Relaxed structures: GaSb/In0.5Ga0.5As0.4375Sb0.5625 on GaSb(001)

Each layer is strained to the substrate's lattice, and an alloy is one quasirandom cell.

A superlattice of the two layers (As11Ga36In12Sb37), relaxed in r2SCAN:
96
Lattice="8.6394 0 0 0 8.6394 0 0 0 36.7153" pbc="T T T"
Ga 0.019 4.3 0.747
Ga 8.632 0.011 0.786
Ga 4.308 4.41 0.752
Ga 4.329 8.554 0.75
Sb 2.161 4.34 2.298
Sb 6.483 4.317 2.267
Sb 2.168 8.616 2.291
Sb 6.472 8.636 2.302
Ga 2.179 2.156 3.799
Ga 6.462 2.167 3.812
Ga 2.149 6.481 3.843
Ga 6.493 6.467 3.815
Sb 0.003 2.161 5.323
Sb 4.327 6.475 5.346
Sb 4.317 2.162 5.355
Sb 8.634 6.478 5.364
Ga 8.637 0.009 6.871
Ga 4.319 4.321 6.882
Ga 8.638 4.311 6.876
Ga 4.322 8.637 6.877
Sb 2.156 0.002 8.401
Sb 6.482 0.004 8.405
Sb 2.157 4.318 8.405
Sb 6.48 4.317 8.41
Ga 2.154 2.16 9.934
Ga 6.479 2.158 9.939
Ga 2.151 6.48 9.929
Ga 6.481 6.483 9.934
Sb 4.315 2.154 11.459
Sb 8.638 2.163 11.471
Sb 0 6.477 11.468
Sb 4.313 6.486 11.454
Ga 4.307 0 12.997
Ga 4.321 4.321 12.971
Ga 8.633 4.322 13.008
Ga 0.005 8.638 12.994
Sb 2.154 0.003 14.543
Sb 2.176 4.317 14.51
Sb 6.458 4.327 14.524
Sb 6.477 8.635 14.507
Ga 6.465 2.149 16.032
Ga 2.165 2.177 16.066
Ga 2.176 6.463 16.052
Ga 6.455 6.494 16.055
Sb 8.637 6.426 17.54
Sb 4.332 2.143 17.591
Sb 8.618 2.214 17.556
Sb 4.312 6.501 17.613
Ga 4.383 4.313 19.094
Ga 8.556 4.331 19.109
Ga 4.313 0.013 19.177
In 0.02 8.629 19.247
As 6.46 4.341 20.461
Sb 2.161 4.262 20.577
As 6.35 8.612 20.584
As 2.299 0.052 20.658
In 6.452 2.193 22.002
Ga 2.21 2.073 22.068
In 6.368 6.438 22.099
In 2.273 6.55 22.227
Sb 0.088 2.109 23.615
Sb 4.25 2.238 23.697
As 4.36 6.409 23.824
Sb 8.598 6.529 23.772
Ga 4.293 4.384 25.228
In 4.374 8.592 25.322
In 0.052 4.27 25.365
In 8.554 0.059 25.505
Sb 6.34 4.227 26.861
As 6.397 0.1 26.994
Sb 2.326 4.338 26.983
Sb 2.214 8.627 27.097
Ga 6.316 2.093 28.437
Ga 2.317 2.192 28.545
In 6.354 6.546 28.453
Ga 2.311 6.449 28.579
Sb 8.603 2.23 29.848
As 4.351 2.137 29.979
Sb 0.074 6.405 29.96
As 4.262 6.505 30.082
Ga 4.38 4.291 31.321
Ga 4.297 0.035 31.418
Ga 8.535 4.293 31.468
In 0.037 0.026 31.558
Sb 2.187 4.219 32.85
As 6.414 4.332 32.76
As 6.34 8.62 32.827
As 2.31 0.087 32.947
In 6.432 2.17 34.283
Ga 2.228 2.078 34.396
In 2.296 6.539 34.441
In 6.348 6.463 34.361
Sb 0.069 2.135 35.922
Sb 4.269 2.161 36.027
Sb 8.622 6.492 35.996
As 4.343 6.481 36.087
